Relaxed crystal structures

NaPb2Sn (P4/mmm), relaxed in r2SCAN+rVV10:
{"group": "P4/mmm", "cell": {"a": 4.883, "c": 4.652}, "sites": [["Na", "1a", 0, 0, 0], ["Sn", "1c", 0.5, 0.5, 0], ["Pb", "2e", 0, 0.5, 0.5]]}

NaPb2Sn (P4/mmm), relaxed in PBE:
{"group": "P4/mmm", "cell": {"a": 4.965, "c": 4.743}, "sites": [["Na", "1a", 0, 0, 0], ["Sn", "1c", 0.5, 0.5, 0], ["Pb", "2e", 0, 0.5, 0.5]]}

NaPb6Sn (Fm-3m), relaxed in r2SCAN+rVV10:
{"group": "Fm-3m", "cell": {"a": 9.776}, "sites": [["Na", "4a", 0, 0, 0], ["Sn", "4b", 0.5, 0.5, 0.5], ["Pb", "24d", 0, 0.25, 0.25]]}

Na2Pb5Sn (P4/mmm), relaxed in r2SCAN+rVV10:
{"group": "P4/mmm", "cell": {"a": 4.856, "c": 9.564}, "sites": [["Na", "1a", 0, 0, 0], ["Na", "1b", 0, 0, 0.5], ["Sn", "1c", 0.5, 0.5, 0], ["Pb", "1d", 0.5, 0.5, 0.5], ["Pb", "4i", 0, 0.5, 0.2454]]}

NaPb2Sn (P4/mmm), relaxed in r2SCAN+rVV10:
{"group": "P4/mmm", "cell": {"a": 4.766, "c": 9.754}, "sites": [["Sn", "2f", 0, 0.5, 0], ["Pb", "2e", 0, 0.5, 0.5], ["Na", "2g", 0, 0, 0.2443], ["Pb", "2h", 0.5, 0.5, 0.2437]]}

NaPb6Sn (P4/mmm), relaxed in r2SCAN+rVV10:
{"group": "P4/mmm", "cell": {"a": 4.892, "c": 9.766}, "sites": [["Na", "1a", 0, 0, 0], ["Pb", "1b", 0, 0, 0.5], ["Sn", "1c", 0.5, 0.5, 0], ["Pb", "1d", 0.5, 0.5, 0.5], ["Pb", "4i", 0, 0.5, 0.2404]]}
